Relaxed structures: amorphous SiO2/HfO2 with an oxide layer of 50% Li and 50% Nd

Each slab has the added oxide between SiO2 below and HfO2 above. Learned potentials melted, quenched and relaxed it. DFT then relaxed only its middle, for up to 12 steps.

A slab (Hf24Li4Nd4O104Si24), relaxed in r2SCAN:
160
Lattice="10.5 0 0 0 10.5 0 0 0 28" pbc="T T F"
O 4.816 9.271 5.129
O 5.303 1.534 5.255
O 7.318 10.379 5.34
O 2.946 6.941 5.352
O 1.127 8.597 5.443
O 5.71 4.229 5.556
Si 5.718 0.02 5.703
O 1.994 0.681 5.773
O 5.503 6.865 5.837
Si 4.252 7.87 5.845
O 0.053 6.23 5.92
Si 1.434 7.113 6.038
O 9.991 10.393 6.046
Si 5.011 2.874 6.138
O 3.381 3.003 6.103
O 7.854 5.862 6.055
O 0.699 2.908 6.213
O 8.59 2.023 6.33
Si 6.28 5.552 6.344
Si 1.025 9.971 6.272
Si 8.499 0.38 6.352
Si 2.096 2.129 6.529
Si 9.253 5.872 6.887
Si 9.8 2.844 7.06
O 5.594 0.103 7.326
O 3.852 8.416 7.312
O 9.397 4.352 7.426
O 5.571 2.79 7.682
O 1.685 7.072 7.658
O 1.512 9.627 7.802
O 8.112 10.235 7.796
O 6.005 5.307 7.945
O 2.183 1.842 8.133
O 9.069 6.907 8.151
Si 2.499 8.381 8.193
O 10.091 1.973 8.396
Si 6.66 10.375 8.508
Si 5.738 3.947 8.821
Si 1.041 2.228 9.239
O 6.178 9.077 9.354
O 6.979 1.016 9.605
O 1.097 3.815 9.604
Si 9.467 7.279 9.711
O 7.004 3.743 9.795
O 4.436 3.795 9.778
O 2.757 8.335 9.767
Li 9.105 1.476 9.961
O 0.142 8.375 10.034
O 9.973 5.884 10.317
O 0.497 1.292 10.489
O 8.159 7.848 10.468
O 2.729 2.013 10.841
O 9.369 3.428 10.76
Si 0.135 4.481 10.754
Si 6.7 8.488 10.8
Si 1.541 8.485 10.906
Si 4.105 2.874 11.1
Si 6.571 0.973 11.201
Si 7.817 3.587 11.191
O 5.102 1.577 11.271
O 1.871 9.959 11.537
O 5.765 7.544 11.648
Si 1.654 1.048 11.653
O 6.89 9.944 11.697
O 7.633 2.039 11.793
Li 3.901 7.704 11.946
O 1.82 7.409 12.014
O 0.747 4.618 12.202
O 7.57 4.741 12.228
O 4.063 3.805 12.389
Li 2.339 5.648 12.478
O 1.431 1.57 13.136
Nd 5.674 5.568 13.544
O 3.716 6.865 13.607
Li 7.677 9.137 13.55
Nd 9.428 5.416 13.735
O 9.022 7.81 13.698
O 5.357 1.451 14.197
Nd 3.387 2.597 14.545
O 0.796 9.176 14.502
Nd 9.92 1.648 14.605
O 7.845 2.588 14.7
O 7.738 0.045 14.761
Hf 2.418 7.747 14.757
Si 6.777 1.404 14.932
O 7.547 5.429 14.914
Si 10.092 8.165 14.851
O 4.399 4.528 15
O 0.517 6.737 15.001
O 0.12 3.841 15.124
O 3.45 9.094 15.634
O 9.298 8.506 16.253
O 3.114 1.235 16.48
O 2.614 6.461 16.492
O 6.328 1.112 16.558
O 2.61 3.781 16.625
O 9.551 0.913 16.652
Hf 0.895 4.963 16.679
O 6.014 3.753 16.84
O 5.923 6.322 16.752
O 6.191 9.085 16.761
Hf 7.595 5.035 16.888
O 9.532 5.795 16.912
Hf 4.473 10.198 16.915
Hf 4.338 4.883 17.038
Hf 7.983 10.037 16.971
O 0.619 3.393 17.951
Hf 2.55 2.252 18.144
O 8.098 3.336 18.051
O 0.841 8.52 18.084
Hf 9.671 7.42 18.191
Hf 9.691 2.048 18.301
Hf 6.148 2.339 18.266
Hf 2.51 7.526 18.306
Hf 6.071 7.612 18.251
O 4.176 8.714 18.272
O 8.011 8.622 18.436
O 4.282 3.382 18.498
O 0.968 6.029 18.642
O 7.834 0.817 18.677
O 4.507 0.862 18.65
O 7.691 6.14 18.668
O 4.293 6.172 18.712
O 0.958 1.001 18.753
O 2.622 2.032 20.342
O 6.117 2.029 20.343
O 9.622 2.028 20.348
O 2.624 7.282 20.349
O 6.119 7.278 20.352
O 9.619 7.278 20.352
O 2.616 4.755 20.544
O 6.118 4.754 20.544
O 9.622 4.751 20.543
O 2.618 10.007 20.547
O 6.12 10.001 20.542
O 9.619 10.002 20.539
Hf 0.868 0.618 20.829
Hf 4.37 0.616 20.83
Hf 7.869 0.617 20.829
Hf 0.869 5.867 20.837
Hf 4.368 5.869 20.837
Hf 7.871 5.868 20.834
Hf 2.619 3.279 21.929
Hf 6.117 3.281 21.927
Hf 9.62 3.282 21.93
Hf 2.619 8.532 21.934
Hf 6.12 8.53 21.934
Hf 9.62 8.534 21.931
O 0.877 1.986 22.302
O 4.371 1.986 22.301
O 7.862 1.989 22.299
O 0.875 7.239 22.306
O 4.369 7.235 22.311
O 7.871 7.238 22.307
O 0.867 4.426 22.362
O 4.365 4.426 22.358
O 7.871 4.428 22.354
O 0.865 9.679 22.356
O 4.37 9.676 22.355
O 7.87 9.68 22.355

A slab (Hf24Li4Nd4O104Si24), relaxed in r2SCAN:
160
Lattice="10.5 0 0 0 10.5 0 0 0 28" pbc="T T F"
O 3.835 1.949 5.015
O 5.42 7.312 5.014
O 4.566 9.791 5.097
O 7.179 9.641 5.175
O 4.214 4.76 5.262
O 2.009 0.063 5.448
O 0.617 8.298 5.505
O 9.753 10.49 5.507
O 0.619 5.64 5.641
O 2.869 7.014 5.553
Si 5.799 8.831 5.58
Si 3.579 0.453 5.658
Si 4.319 6.324 5.757
O 7.817 1.751 5.864
Si 3.627 3.347 5.861
Si 8.202 0.136 5.987
O 2.006 3.444 6.039
Si 0.658 9.84 6.003
O 9.778 3.491 6.149
Si 1.352 7.005 6.101
Si 0.667 4.243 6.471
Si 8.435 2.931 6.849
O 3.978 0.544 7.236
O 5.976 8.555 7.173
O 4.425 3.103 7.257
O 7.401 4.099 7.372
O 4.625 6.351 7.36
O 0.725 9.852 7.612
O 8.092 10.269 7.582
O 1.272 7.04 7.735
Si 4.677 1.736 8.095
O 0.771 4.534 8.07
O 8.822 2.155 8.216
Si 5.634 7.336 8.186
O 6.238 1.427 8.419
Si 7.788 0.97 8.63
O 6.863 6.361 8.636
Si 1.138 8.495 8.576
Si 6.886 4.749 8.76
O 5.375 4.386 9.204
O 2.497 8.674 9.433
O 4.99 7.942 9.534
O 4.117 2.123 9.59
O 10.411 8.402 9.622
Si 0.489 4.74 9.658
Li 8.572 9.08 9.702
O 7.785 4.09 9.921
O 9.831 5.873 9.875
O 8.054 0.381 10.092
O 1.83 5.561 10.084
Si 4.732 3.437 10.334
Si 3.685 8.253 10.475
O 0.233 3.503 10.617
Si 9.844 7.255 10.713
O 8.392 7.798 10.99
O 3.732 4.286 11.238
Si 2.65 5.514 11.449
O 3.427 6.952 11.427
O 5.872 3.218 11.485
Si 7.426 3.714 11.453
O 3.98 9.479 11.46
O 6.044 0.498 11.708
Si 7.616 0.748 11.657
O 8.172 2.3 11.873
O 0.358 7.203 12.007
Li 7.288 6.936 12.078
O 7.817 4.973 12.345
Si 4.602 0.146 12.407
O 3.717 1.459 12.512
O 8.404 10.255 12.581
O 2.01 4.909 12.794
Nd 10.451 3.329 12.881
Nd 3.904 3.387 13.638
Si 0.461 7.116 13.65
O 7.641 7.421 13.915
O 4.855 10.035 13.926
O 10.079 5.777 14.113
O 9.998 1.269 14.248
Hf 8.529 9.18 14.209
O 10.348 8.492 14.301
O 5.964 4.752 14.434
Hf 7.919 5.455 14.438
O 1.841 7.002 14.448
O 1.626 2.899 14.458
O 8.725 3.581 14.497
O 6.43 1.478 14.609
Si 5.256 0.521 15.18
O 3.998 1.576 15.494
Hf 8.261 1.874 15.474
Hf 0.886 1.409 15.613
Nd 1.372 5.057 15.716
O 8.254 10.3 15.746
Li 1.603 8.329 15.809
O 3.691 4.311 15.881
Hf 5.626 4.795 16.404
O 7.479 5.888 16.404
O 1.533 10.224 16.643
O 5.513 10.255 16.588
O 9.927 2.047 16.74
O 6.991 3.103 16.713
O 1.711 2.914 17.136
Hf 3.61 2.524 17.23
O 1.684 6.789 17.265
O 10.151 4.911 17.449
O 5.245 6.487 17.463
O 4.898 3.713 18.091
Hf 7.182 6.757 18.259
O 3.651 0.909 18.416
O 8.989 7.572 18.375
Hf 0.111 3.106 18.55
Hf 0.173 6.511 18.58
O 3.652 8.862 18.637
Hf 1.999 10.121 18.563
Hf 5.278 10.07 18.571
Hf 6.935 3.029 18.711
O 8.775 2.597 18.83
Nd 3.452 6.628 18.815
O 6.349 1.189 19.227
O 1.054 1.308 19.229
O 6.958 5.021 19.214
O 6.452 8.46 19.152
O 1.298 4.886 19.326
O 1.115 8.373 19.266
Li 9.093 9.39 19.4
O 5.05 3.119 20.889
O 10.304 3.103 20.89
O 5.053 6.609 20.889
O 10.308 6.606 20.891
O 5.051 10.107 20.881
O 10.301 10.112 20.884
O 2.329 3.113 21.088
O 7.578 3.113 21.083
O 2.331 6.61 21.084
O 7.583 6.607 21.078
O 2.328 10.112 21.077
O 7.575 10.108 21.088
Hf 1.213 1.361 21.37
Hf 6.466 1.361 21.37
Hf 1.216 4.861 21.376
Hf 6.462 4.861 21.373
Hf 1.216 8.361 21.368
Hf 6.465 8.356 21.37
Hf 3.799 3.112 22.474
Hf 9.049 3.108 22.472
Hf 3.801 6.611 22.474
Hf 9.049 6.607 22.471
Hf 3.799 10.11 22.465
Hf 9.052 10.108 22.469
O 5.092 1.362 22.837
O 10.342 1.356 22.844
O 5.093 4.864 22.848
O 10.342 4.856 22.846
O 5.093 8.361 22.841
O 10.343 8.363 22.838
O 2.652 1.359 22.896
O 7.903 1.361 22.897
O 2.652 4.864 22.905
O 7.901 4.861 22.9
O 2.652 8.365 22.895
O 7.902 8.354 22.897

A slab (Hf24Li4Nd4O104Si24), relaxed in r2SCAN:
160
Lattice="10.5 0 0 0 10.5 0 0 0 28" pbc="T T F"
O 8.274 3.358 5.015
O 6.327 1.685 5.097
O 5.627 4.313 5.331
O 10.084 5.055 5.424
O 4.597 10.316 5.457
O 1.891 0.118 5.555
Si 6.782 3.162 5.587
O 0.167 2.249 5.73
Si 9.652 3.538 5.871
O 1.067 7.062 5.877
O 9.02 7.674 5.897
O 9.786 10.264 5.856
Si 5.993 0.391 6.024
O 7.184 9.766 5.959
O 3.271 8.268 6.096
O 3.303 5.57 6.172
Si 10.114 6.482 6.235
Si 3.222 9.884 6.177
Si 0.534 0.724 6.259
Si 8.67 9.215 6.387
Si 4.653 4.762 6.596
Si 2.508 6.942 6.589
O 6.888 3.154 7.215
O 4.352 3.371 7.433
O 5.704 0.952 7.548
O 9.363 3.619 7.454
O 5.41 5.811 7.562
O 3.261 10.345 7.729
O 9.987 6.098 7.827
O 0.81 0.624 7.888
Si 5.638 2.513 8.021
O 8.748 9.251 8.009
O 2.224 7.022 8.181
Si 9.175 4.836 8.493
O 6.569 7.898 8.507
Si 2.168 0.381 8.778
O 7.698 5.417 8.757
Si 6.348 6.304 8.762
Si 7.852 8.623 9.232
O 2.511 1.921 9.254
O 1.991 4.659 9.368
O 6.018 2.618 9.571
Si 2.085 6.26 9.615
Li 7.415 1.098 9.896
O 9.694 4.844 10.03
O 2.005 9.932 10.048
O 8.796 7.544 10.123
Li 0.511 8.87 10.132
Si 2.385 3.265 10.169
O 5.716 6.205 10.233
O 7.375 9.769 10.177
O 0.744 6.905 10.359
O 3.877 3.514 10.706
Si 9.743 6.339 10.707
O 3.222 6.689 10.653
Si 5.221 2.671 11.048
Si 4.707 6.994 11.236
O 5.009 1.083 11.342
O 1.372 3.056 11.396
O 4.904 8.576 11.446
O 8.03 1.377 11.542
Nd 3.399 10.292 12.082
O 5.954 3.421 12.214
O 9.542 6.137 12.311
Nd 6.867 9.929 12.423
O 1.217 0.413 12.735
O 4.9 6.302 12.686
O 8.509 3.733 12.758
Si 8.247 2.137 12.901
O 9.233 9.456 12.879
Hf 1.385 2.488 13.324
Si 10.3 0.012 13.436
Si 9.337 4.924 13.39
O 9.729 1.589 13.53
O 3.28 2.253 13.599
O 6.893 7.802 13.92
O 4.995 10.134 13.909
O 7.177 1.616 13.989
O 0.274 4.324 13.966
Si 5.556 6.886 14.052
Nd 5.424 3.066 14.371
O 8.646 5.479 14.775
O 4.391 7.738 14.833
O 5.828 5.512 14.917
O 0.077 10.008 14.949
Nd 9.072 8.146 15.129
Si 4.522 9.322 15.223
O 1.201 1.889 15.275
O 3.072 9.965 15.594
O 0.288 6.759 15.879
Hf 10.408 4.848 16.017
Hf 10.154 1.001 16.408
Hf 2.752 1.241 16.353
O 4.289 2.544 16.411
O 9.401 2.876 16.403
Hf 7.078 5.48 16.509
O 5.392 9.435 16.592
O 8.693 9.994 16.606
O 6.663 3.55 16.801
O 1.517 4.098 16.814
O 8.124 7.291 17.122
Li 1.518 7.234 17.316
O 1.249 0.749 17.555
O 8.854 5.02 17.564
O 5.884 6.097 17.96
Hf 5.242 2.585 18.194
O 2.935 6.137 18.183
O 3.827 0.935 18.343
Hf 8.626 3.101 18.308
O 6.512 0.908 18.412
O 9.32 1.232 18.408
Hf 5.1 9.883 18.491
Hf 8.313 10.046 18.526
O 0.389 6.215 18.613
Hf 1.707 4.611 18.671
Hf 9.085 6.797 18.807
O 9.8 8.684 19.056
O 3.544 3.642 19.156
O 10.413 3.577 19.216
Hf 4.509 6.46 19.177
O 3.812 8.439 19.16
O 6.794 8.801 19.217
Li 1.929 0.773 19.255
O 6.835 3.477 19.261
O 1.619 4.94 20.818
O 5.121 4.944 20.819
O 8.612 4.944 20.82
O 1.619 10.189 20.813
O 5.12 10.192 20.815
O 8.611 10.193 20.814
O 1.623 2.413 21.009
O 5.124 2.416 21.014
O 8.622 2.417 21.012
O 1.622 7.663 21.011
O 5.122 7.665 21.015
O 8.621 7.666 21.012
Hf 3.373 3.529 21.3
Hf 6.872 3.533 21.303
Hf 10.373 3.529 21.3
Hf 3.374 8.778 21.297
Hf 6.871 8.783 21.3
Hf 10.373 8.777 21.296
Hf 1.622 0.941 22.396
Hf 5.123 0.943 22.4
Hf 8.621 0.944 22.399
Hf 1.622 6.192 22.401
Hf 5.123 6.193 22.404
Hf 8.621 6.194 22.404
O 3.372 2.088 22.826
O 6.873 2.09 22.827
O 10.374 2.089 22.825
O 3.372 4.898 22.774
O 6.87 4.9 22.782
O 10.371 4.898 22.771
O 3.372 7.34 22.828
O 6.873 7.342 22.829
O 10.373 7.34 22.826
O 3.371 10.147 22.769
O 6.87 10.149 22.776
O 10.37 10.148 22.766

A slab (Hf24Li4Nd4O104Si24), relaxed in r2SCAN:
160
Lattice="10.5 0 0 0 10.5 0 0 0 29" pbc="T T F"
O 10.432 10.447 5.314
O 2.629 0.649 5.415
O 0.204 5.222 5.412
O 7.85 9.579 5.438
O 2.8 4.302 5.532
O 0.784 2.546 5.593
O 5.471 4.987 5.644
O 8.093 5.905 5.603
O 6.049 7.687 5.797
O 9.876 7.841 5.766
O 5.212 10.276 5.811
Si 1.084 0.961 5.896
Si 1.238 4.073 5.994
Si 9.383 9.387 6.008
O 4.524 2.376 6.128
Si 6.55 6.152 6.11
Si 9.622 6.257 6.113
Si 4.257 4.004 6.227
Si 6.425 9.243 6.195
Si 4.026 0.804 6.284
O 1.032 0.646 7.484
O 1.184 4.244 7.605
O 9.28 9.691 7.613
O 6.723 6.075 7.705
O 9.85 6.064 7.732
O 3.598 0.367 7.817
O 4.113 4.438 7.785
O 6.734 9.429 7.798
Si 2.177 0.593 8.606
Si 0.467 5.274 8.625
Si 8.024 10.09 8.561
O 7.815 1.216 8.651
O 5.628 2.714 8.931
O 7.799 4.013 8.962
O 1.412 6.633 9.027
Si 4.655 3.973 9.223
Si 7.023 5.479 9.159
O 1.976 9.507 9.191
Si 7.192 2.532 9.334
O 2.02 1.708 9.733
O 5.518 5.206 9.765
Si 2.04 7.976 9.778
O 0.015 4.507 9.945
O 7.766 6.613 10.022
O 8.277 9.621 10.079
O 3.587 7.636 10.178
Li 9.528 7.487 10.329
O 3.646 3.593 10.441
O 7.402 2.281 10.94
Si 2.929 2.218 11.006
O 1.022 8.079 11.073
O 4.05 1.041 11.197
O 7.173 4.785 11.576
Si 10.351 4.797 11.556
Si 4.446 7.617 11.579
O 9.423 6.091 11.719
Si 8.41 9.649 11.733
Si 7.701 6.466 11.782
O 5.919 6.933 11.806
O 4.717 9.156 11.989
O 10.011 10.023 11.979
Si 7.786 3.375 12.055
O 8.176 8.089 12.095
O 9.409 3.586 12.256
O 1.214 4.847 12.327
Si 0.832 9.129 12.322
O 2.255 2.402 12.421
Si 3.859 10.468 12.404
O 2.238 9.982 12.531
O 3.608 6.784 12.656
O 7.388 10.362 12.711
Nd 5.015 4.974 13.085
Li 1.965 6.278 13.267
O 7.143 3.182 13.533
O 7.564 6.206 13.514
O 0.636 8.31 13.674
Li 6.712 1.185 13.781
O 4.332 0.425 13.853
Nd 1.465 3.446 14.259
Nd 6.764 8.444 14.265
Hf 8.61 4.777 14.524
O 3.064 4.946 14.526
O 10.422 5.508 14.623
O 9.452 2.933 15.061
O 5.505 5.561 15.153
O 4.63 8.28 15.23
Nd 2.778 9.732 15.24
O 8.114 0.509 15.322
Hf 0.084 7.375 15.444
O 8.722 8.226 15.547
O 2.085 7.361 15.6
Hf 3.847 6.464 15.844
Si 8.57 1.92 15.951
O 2.503 1.736 16.22
Li 6.401 4.4 16.23
O 8.092 5.254 16.279
O 0.499 9.288 16.391
O 7.243 2.577 16.673
Hf 8.725 9.724 16.916
O 6.751 9.293 17.078
O 9.569 1.369 17.157
O 10.322 6.415 17.345
O 3.014 5.293 17.43
O 3.189 9.398 17.467
O 4.816 7.12 17.823
Hf 3.049 1.803 18.051
O 6.359 4.65 18.051
Hf 5.123 9.161 18.117
O 4.919 0.819 18.172
O 10.012 3.976 18.311
Hf 1.169 5.325 18.319
Hf 8.345 5.266 18.266
Hf 1.166 9.066 18.265
Hf 6.28 2.408 18.517
O 9.766 9.568 18.594
O 4.429 3.286 18.675
Hf 4.674 5.361 18.744
O 1.947 3.42 18.936
O 1.852 7.218 18.908
O 1.83 0.407 18.985
O 7.706 0.85 19.009
Hf 9.457 2.115 19.007
O 7.892 6.965 19.133
O 7.926 3.341 19.448
O 5.786 9.149 20.172
O 0.433 1.927 20.485
O 0.776 5.418 20.461
O 5.77 5.759 20.466
O 0.774 8.917 20.627
O 3.196 8.961 20.61
O 6.008 1.996 20.668
O 3.273 5.5 20.67
O 3.213 1.843 20.756
Hf 7.2 0.156 20.903
Hf 2.373 3.707 20.897
Hf 2.167 7.162 20.916
Hf 2.085 0.158 20.98
O 8.468 5.2 20.96
Hf 7.409 7.027 21.087
O 8.444 9.052 21.131
O 8.519 1.568 21.555
Hf 7.32 3.505 22.046
Hf 4.683 8.934 22.025
Hf 10.047 5.386 22.144
Hf 4.803 5.635 22.179
Hf 10.105 8.727 22.181
Hf 4.735 1.748 22.277
Hf 10.28 2.048 22.276
O 3.959 3.712 22.348
O 1.044 3.711 22.423
O 0.853 7.138 22.485
O 3.54 7.252 22.514
O 6.032 7.464 22.461
O 5.978 10.471 22.473
O 0.451 0.123 22.629
O 3.429 0.095 22.586
O 8.913 7.078 22.604
O 9.131 3.658 22.985
O 6.491 4.991 22.965
O 6.261 2.438 23.285

A slab (Hf24Li4Nd4O104Si24), relaxed in r2SCAN:
160
Lattice="10.5 0 0 0 10.5 0 0 0 29" pbc="T T F"
O 8.019 7.15 5.492
O 6.321 9.27 5.597
O 5.318 6.712 5.743
O 8.17 0.663 5.947
O 4.869 4.063 5.884
O 5.598 1.404 6.119
O 0.346 6.641 6.139
Si 6.573 7.713 6.07
O 3.066 2.214 6.297
Si 6.651 0.181 6.384
O 2.818 5.676 6.39
O 0.367 1.914 6.535
Si 4.449 5.534 6.484
Si 9.285 6.987 6.53
Si 4.62 2.615 6.617
O 8.524 3.012 6.716
Si 9.27 1.555 6.812
O 1.88 10.378 6.862
Si 1.857 1.486 7.094
Si 1.638 6.504 7.141
O 9.398 8.479 7.183
O 8.886 5.684 7.413
O 2.342 7.92 7.461
O 6.735 7.722 7.689
Si 8.494 4.187 7.829
O 6.513 10.289 7.982
O 9.37 0.597 8.135
O 4.791 5.529 8.079
Si 1.972 9.331 8.095
O 4.869 2.918 8.218
Si 9.541 9.507 8.439
O 7.057 4.287 8.529
O 1.124 5.967 8.607
O 2.27 1.735 8.682
Si 6.81 8.898 8.799
O 9.59 3.572 8.857
Si 5.484 4.293 8.874
O 0.569 9.319 8.932
O 3.149 9.835 9.087
O 8.354 9.074 9.454
Si 2.927 0.813 9.878
O 1.574 3.905 9.991
Si 1.491 5.555 10.132
O 5.916 8.632 10.063
Si 10.435 3.771 10.195
Li 4.094 8.316 10.156
O 5.186 4.34 10.447
O 4.359 0.782 10.685
O 10.458 5.375 10.85
O 2.553 6.389 10.932
O 1.909 1.1 11.136
O 9.915 2.869 11.347
Li 7.038 9.203 11.415
O 3.674 8.936 11.886
Si 4.95 3.838 11.986
O 3.486 3.096 12.084
Si 4.324 10.378 12.092
Li 10.166 1.421 12.379
O 6.217 2.85 12.386
Si 2.487 1.882 12.518
O 5.869 10.239 12.664
O 4.824 5.054 13.041
Nd 3.371 6.912 13.072
O 3.483 0.768 13.189
Nd 10.442 4.308 13.172
O 1.192 2.292 13.374
O 7.901 4.48 13.469
O 8.822 2.066 13.563
Si 7.396 2.857 13.556
O 7.777 9.222 14.048
O 1.463 5.783 14.133
Si 6.206 9.508 14.105
O 5.256 8.145 14.159
O 8.835 6.721 14.573
Si 8.208 5.278 14.903
O 6.704 2.506 14.954
O 2.477 8.954 15.089
O 10.373 10.024 15.242
O 2.744 3.873 15.386
Nd 4.968 3.948 15.399
O 9.472 4.32 15.416
O 5.716 10.17 15.49
Si 2.193 5.364 15.569
O 3.449 6.464 15.551
Hf 8.85 8.497 15.604
Nd 9.813 1.947 15.774
O 6.864 5.42 15.759
Hf 4.311 8.463 15.934
Si 1.103 9.153 15.898
O 0.271 7.794 16.263
O 1.292 5.281 16.971
O 8.045 9.75 17.078
O 4.677 1.966 17.193
O 8.344 7.28 17.242
O 5.347 7.484 17.271
O 1.547 9.832 17.325
O 8.231 1.864 17.382
O 1.245 2.03 17.354
Hf 6.466 0.785 17.508
O 5.071 4.733 17.502
O 4.405 9.848 17.517
Hf 10.065 6.071 17.681
Hf 2.971 0.967 17.824
Hf 6.67 5.974 17.838
O 8.447 4.798 17.86
Li 10.459 1.055 18.583
O 3.061 7.703 18.936
O 10.192 7.653 18.931
Hf 8.366 8.786 18.924
Hf 4.736 3.525 19.032
Hf 1.381 3.646 18.98
Hf 4.891 8.534 19.047
O 6.401 2.199 19.059
Hf 8.205 3.214 19.056
Hf 1.417 8.745 19.119
O 3.035 2.334 19.23
O 6.554 10.086 19.227
O 10.081 2.637 19.302
O 6.723 7.502 19.316
O 0.011 5.149 19.384
O 3.062 4.782 19.499
O 6.536 4.756 19.527
O 9.999 10.072 19.472
O 2.872 10.267 19.504
O 1.322 3.74 21.12
O 4.817 3.741 21.123
O 8.327 3.744 21.122
O 1.317 8.991 21.115
O 4.827 8.992 21.116
O 8.322 8.993 21.115
O 1.326 1.019 21.303
O 4.82 1.02 21.308
O 8.323 1.019 21.309
O 1.323 6.266 21.313
O 4.822 6.268 21.311
O 8.32 6.268 21.311
Hf 3.072 5.149 21.605
Hf 10.071 5.149 21.605
Hf 6.571 5.152 21.602
Hf 3.072 10.402 21.594
Hf 6.572 10.402 21.597
Hf 10.074 10.4 21.595
Hf 1.324 2.484 22.701
Hf 4.821 2.485 22.703
Hf 8.325 2.485 22.702
Hf 1.322 7.735 22.7
Hf 4.823 7.736 22.699
Hf 8.322 7.739 22.7
O 3.072 1.332 23.128
O 6.572 1.338 23.125
O 10.075 1.335 23.122
O 3.068 3.775 23.079
O 6.572 3.778 23.073
O 10.076 3.777 23.079
O 3.074 6.585 23.131
O 6.57 6.588 23.128
O 10.07 6.588 23.128
O 3.07 9.026 23.062
O 6.574 9.031 23.071
O 10.071 9.029 23.07

A slab (Hf24Li4Nd4O104Si24), relaxed in r2SCAN:
160
Lattice="10.5 0 0 0 10.5 0 0 0 29" pbc="T T F"
O 5.676 0.878 5.42
O 5.989 3.707 5.552
O 4.788 8.552 5.636
O 7.83 5.786 5.827
O 5.156 6.067 6.182
Si 5.198 10.013 6.239
Si 5.959 2.256 6.302
Si 6.423 5.077 6.328
O -0.001 6.681 6.275
O 2.629 6.923 6.314
Si 4.192 7.309 6.542
O 2.158 2.069 6.696
O 1.403 4.589 6.691
Si 8.938 6.659 6.682
O 8.448 8.192 6.675
O 8.978 0.225 6.91
O 7.445 2.252 6.925
O 3.774 10.405 6.908
Si 1.363 6.176 7.015
O 10.113 2.678 7.218
O 6.44 9.789 7.26
O 4.737 2.256 7.402
Si 1.163 3.161 7.378
Si 3.377 1.341 7.492
Si 8.837 1.728 7.523
Si 8.029 9.513 7.468
O 6.666 4.734 7.922
O 4.245 7.67 8.139
O 8.926 6.031 8.193
O 1.363 6.406 8.642
O 6.693 7.176 8.763
O 1.645 3.34 8.933
Si 7.486 5.762 8.876
O 2.813 1.052 8.989
O 8.643 1.626 9.13
O 8.263 9.516 9.078
Si 5.213 7.354 9.38
O 0.163 8.38 9.463
O 0.211 0.304 9.891
O 5.087 5.756 9.987
Si 0.922 7.069 10.012
Si 9.655 9.52 9.968
Si 1.792 0.604 10.156
O 6.546 3.268 10.169
O 3.879 3.448 10.256
Si 7.976 2.468 10.402
Si 2.264 3.385 10.428
O 7.793 5.581 10.47
O 4.755 8.36 10.538
Si 5.247 4.234 10.608
O 10.303 6.172 10.709
O 9.208 3.53 10.808
O 2.547 9.897 10.834
O 2.25 7.374 10.912
O 1.819 1.912 11.139
Si 9.188 5.16 11.225
Si 3.3 8.566 11.296
O 1.577 4.357 11.458
O 9.162 9.17 11.45
O 7.801 1.456 11.648
O 5.351 4.329 12.227
O 9.356 5.09 12.817
O 3.67 8.831 12.826
Nd 0.313 3.086 12.877
Si 9.309 9.158 13.066
Li 4.637 0.011 13.329
Si 7.611 1.213 13.29
O 4.69 6.498 13.544
O 0.268 9.602 13.516
Si 4.63 4.876 13.561
O 8.213 10.218 13.619
O 1.353 6.749 13.747
O 8.889 7.689 13.685
O 6.1 1.114 13.796
O 8.662 2.32 13.948
O 3.172 4.317 13.896
Hf 3.013 7.515 14.347
O 1.632 1.907 14.602
Hf 10.179 6.265 14.612
Nd 6.882 6.754 14.584
O 5.67 4.573 14.808
O 0.342 4.246 15.002
O 8.437 5.329 15.44
O 2.941 9.225 15.394
Nd 0.91 10.445 15.449
Hf 2.387 3.452 15.501
Li 6.011 0.98 15.746
Hf 8.831 3.355 15.859
O 4.223 2.732 16.018
O 6.909 2.717 16.133
O 3.296 6.601 16.092
Si 5.568 3.621 16.17
O 0.04 7.449 16.225
O 6.645 8.017 16.271
O 9.638 1.526 16.537
Li 1.844 5.995 17.137
O 1.903 4.035 17.369
O 5.505 4.553 17.473
Nd 3.644 8.408 17.488
O 1.473 9.785 17.625
O 5.553 9.972 17.654
O 8.986 3.745 17.855
O 8.88 9.705 17.884
Hf 0.034 8.244 18.125
Hf 7.127 8.461 18.114
Hf 9.091 1.183 18.402
O 1.667 7.202 18.523
O 8.807 7.029 18.598
O 5.555 7.175 18.724
O 7.192 1.538 18.908
O 0.485 1.736 19.141
O 3.188 1.749 19.103
Hf 1.929 3.347 19.178
Hf 8.955 5.121 19.264
Hf 5.349 5.317 19.279
Hf 1.875 0.19 19.404
Hf 5.567 0.475 19.356
O 3.579 4.463 19.821
O 7.12 4.576 19.849
O 3.634 9.656 19.768
O 0.237 4.426 19.874
O 0.296 9.393 19.882
O 6.835 9.514 19.866
Li 1.946 6.982 20.262
O 1.885 0.385 21.501
O 5.384 0.389 21.502
O 8.877 0.39 21.502
O 1.886 5.635 21.5
O 5.383 5.638 21.5
O 8.877 5.639 21.501
O 1.889 3.109 21.692
O 5.389 3.112 21.698
O 8.889 3.114 21.698
O 1.89 8.36 21.694
O 5.39 8.363 21.698
O 8.888 8.364 21.698
Hf 0.139 4.226 21.984
Hf 3.639 4.227 21.985
Hf 7.138 4.229 21.987
Hf 0.14 9.476 21.985
Hf 3.64 9.476 21.986
Hf 7.138 9.479 21.989
Hf 1.889 1.64 23.085
Hf 5.389 1.641 23.087
Hf 8.888 1.643 23.087
Hf 1.89 6.889 23.083
Hf 5.389 6.89 23.086
Hf 8.888 6.892 23.086
O 0.136 0.347 23.454
O 3.64 0.347 23.457
O 7.134 0.35 23.462
O 0.142 2.788 23.511
O 3.637 2.788 23.512
O 7.14 2.792 23.513
O 0.136 5.597 23.453
O 3.639 5.596 23.456
O 7.134 5.599 23.459
O 0.141 8.037 23.51
O 3.639 8.038 23.512
O 7.14 8.041 23.514
